Relaxed point defects in Zr2AlC (P63/mmc)

Each is one defect in a periodic cell, named by the atoms that it adds and removes. Nearby atoms may have rearranged, and its site needn't be the most stable one. Unless it was free, the lattice is the bulk crystal's, which may come from another functional.

One interstitial Si atom (Al18C18SiZr36), relaxed in r2SCAN with the lattice free:
73
Lattice="-4.9872 -8.6384 0 -9.9743 -0.0001 0 0 0 -14.5473" pbc="T T T"
C -11.619 -2.901 -14.508
Zr -13.293 -7.705 -13.34
Zr -9.956 -7.689 -13.34
Zr -6.63 -7.687 -13.346
Zr -11.623 -4.841 -13.284
Zr -8.284 -4.829 -13.346
Zr -4.982 -4.826 -13.347
Zr -9.938 -1.934 -13.284
Zr -6.623 -1.948 -13.34
Zr -3.323 -1.928 -13.284
Al -11.619 -6.798 -10.94
Al -8.296 -6.737 -10.94
Al -4.973 -6.742 -10.94
Al -9.886 -3.92 -10.94
Al -6.629 -3.862 -10.94
Al -3.396 -3.891 -10.94
Al -8.246 -0.954 -10.94
Al -5.018 -0.952 -10.94
Al -1.628 -0.891 -10.94
Zr -11.623 -4.841 -8.597
Zr -9.938 -1.934 -8.596
Zr -3.323 -1.928 -8.596
Zr -13.293 -7.705 -8.541
Zr -9.956 -7.689 -8.54
Zr -6.63 -7.687 -8.534
Zr -8.284 -4.829 -8.534
Zr -4.982 -4.826 -8.534
Zr -6.623 -1.948 -8.541
C -11.619 -2.901 -7.372
C -13.295 -5.791 -7.31
C -9.962 -5.778 -7.293
C -6.633 -5.781 -7.277
C -8.278 -2.907 -7.309
C -4.965 -2.898 -7.292
C -9.956 -0.027 -7.293
C -6.632 -0.022 -7.292
C -3.31 -0.005 -7.31
Zr -3.269 -3.854 -6.088
Zr -9.982 -3.831 -6.088
Zr -1.658 -1.017 -6.088
Zr -4.992 -6.756 -5.964
Zr -11.642 -6.724 -6.023
Zr -8.298 -6.713 -5.964
Zr -6.608 -3.872 -5.964
Zr -8.298 -1.009 -6.023
Zr -4.944 -0.971 -6.023
Al -7.145 -8.219 -3.666
Al -13.154 -7.836 -3.666
Al -10.138 -7.743 -3.666
Si -6.631 -5.779 -3.666
Al -4.262 -5.006 -3.666
Al -11.425 -4.789 -3.666
Al -8.488 -4.115 -3.666
Al -3.377 -2.127 -3.666
Al -10.082 -1.788 -3.666
Al -6.58 -1.764 -3.666
Zr -4.992 -6.756 -1.369
Zr -8.298 -6.713 -1.369
Zr -6.608 -3.872 -1.369
Zr -11.642 -6.724 -1.31
Zr -8.298 -1.009 -1.31
Zr -4.944 -0.971 -1.31
Zr -3.269 -3.854 -1.245
Zr -9.982 -3.831 -1.245
Zr -1.658 -1.017 -1.245
C -6.633 -5.781 -0.056
C -13.295 -5.791 -0.023
C -9.962 -5.778 -0.04
C -8.278 -2.907 -0.024
C -4.965 -2.898 -0.04
C -9.956 -0.027 -0.04
C -6.632 -0.022 -0.041
C -3.31 -0.005 -0.023
